Relaxed surfaces of VCuTl2Se4 (C2)

Miller indices refer to the conventional cell with roughly a = 7.2 Å, b = 11.5 Å, c = 5.5 Å, beta = 112.7°. A slab's termination, or an adsorbate's site, needn't be the most stable one. Unless it was free, the lattice is the bulk crystal's, which may come from another functional.

A (110) slab (3 Cu, 12 Se, 6 Tl and 3 V atoms), relaxed in r2SCAN+rVV10 with the first 10 atoms held:
24
Lattice="5.5379 0 0 1.5349 6.5653 0 0 0 30.3536" pbc="T T F"
Tl 2.769 3.592 11.506
Tl 5.538 6.197 13.064
Se 5.263 2.649 13.299
Se 2.663 4.929 14.676
Cu 1.234 3.059 15.113
V 4.003 3.135 15.159
Se 2.743 1.267 15.611
Se 5.343 3.559 16.968
Tl 5.237 0.133 17.29
Tl 2.468 2.738 18.848
Tl 1.476 3.11 7.531
Se 2.757 6.084 7.484
Se 4.157 1.805 8.931
V 5.51 0.003 9.334
Cu 4.26 6.479 9.292
Se 5.788 4.701 9.848
Se 1.31 0.414 11.163
Se 3.733 5.742 19.148
Se 5.101 1.427 20.461
Cu 5.228 6.129 20.986
V 2.466 6.232 21.006
Se 1.252 4.315 21.422
Se 2.245 0.12 22.809
Tl 3.934 3.355 22.834

A (100) slab (4 Cu, 16 Se, 8 Tl and 4 V atoms), relaxed in r2SCAN+rVV10 with the first 12 atoms held:
32
Lattice="5.5379 0 0 0 11.2692 0 0 0 27.363" pbc="T T F"
Tl 4.003 1.586 11.997
Cu 1.234 5.579 11.997
V 4.003 5.668 11.997
Tl 1.234 9.82 11.997
Se 2.743 4.296 13.344
Se 5.343 6.96 13.332
Se 1.128 1.326 14.031
Se 3.728 9.931 14.019
V 2.468 0.034 15.366
Tl 5.237 4.185 15.366
Tl 2.468 7.221 15.366
Cu 5.237 11.214 15.366
Se 1.418 10.084 7.237
Se 4.409 1.533 7.439
V 0.15 0.101 8.628
Cu 2.912 0.077 8.619
Tl 0.154 7.645 8.595
Tl 2.605 3.878 8.821
Se 4.384 9.959 9.932
Se 1.469 1.295 10.121
Se 5.232 4.286 10.634
Se 2.661 6.972 10.666
Se 3.81 1.337 16.697
Se 1.24 9.921 16.729
Se 5.002 6.93 17.242
Se 2.087 4.325 17.431
Tl 3.866 9.512 18.542
V 0.783 5.736 18.735
Cu 3.56 5.712 18.744
Tl 0.779 2.011 18.768
Se 2.063 7.168 19.924
Se 5.054 4.45 20.126

A (110) slab (6 Cu, 24 Se, 12 Tl and 6 V atoms), relaxed in r2SCAN+rVV10 with the first 22 atoms held:
48
Lattice="6.7423 0 0 -2.5214 10.7849 0 0 0 31.9116" pbc="T T F"
Se -0.515 4.191 12.742
Se -1.776 9.583 12.742
Tl 2.867 3.514 13.064
Tl 1.607 8.906 13.064
Tl 6.035 1.411 14.622
Tl 4.774 6.803 14.622
Se 2.517 0.871 14.857
Se 1.256 6.263 14.857
Se 4.145 3.922 16.234
Se 2.885 9.314 16.234
V 2.704 2.208 16.717
Cu 1.999 4.887 16.671
V 1.443 7.601 16.717
Cu 0.738 10.28 16.671
Se 0.597 3.01 17.169
Se -0.664 8.402 17.169
Se 3.421 1 18.526
Se 2.161 6.392 18.526
Tl 0.061 0.323 18.848
Tl -1.2 5.716 18.848
Tl 1.968 3.613 20.406
Tl 0.707 9.005 20.406
Tl 0.246 1.592 7.83
Se 5.355 4.068 9.004
Se 4.063 9.487 9.026
Tl 2.238 4.776 9.108
Tl 0.921 9.966 9.154
Se 1.531 1.756 10.469
Se 0.295 7.132 10.475
Cu -1.856 8.111 10.847
V 0.052 0.006 10.94
Cu 6.081 2.703 10.853
V -1.162 5.401 10.898
Se 4.698 0.821 11.416
Se 3.49 6.236 11.391
Se 5.121 3.065 20.546
Se 3.89 8.458 20.556
Se 1.304 0.792 21.842
Se 0.036 6.125 21.881
Cu 5.872 1.698 22.382
V 5.352 4.426 22.41
Cu 4.663 7.114 22.416
V 4.113 9.825 22.411
Se 3.258 5.213 22.894
Se 2.012 10.574 22.923
Se -1.774 8.705 24.139
Se -0.614 3.232 24.185
Tl 2.951 2.292 24.3
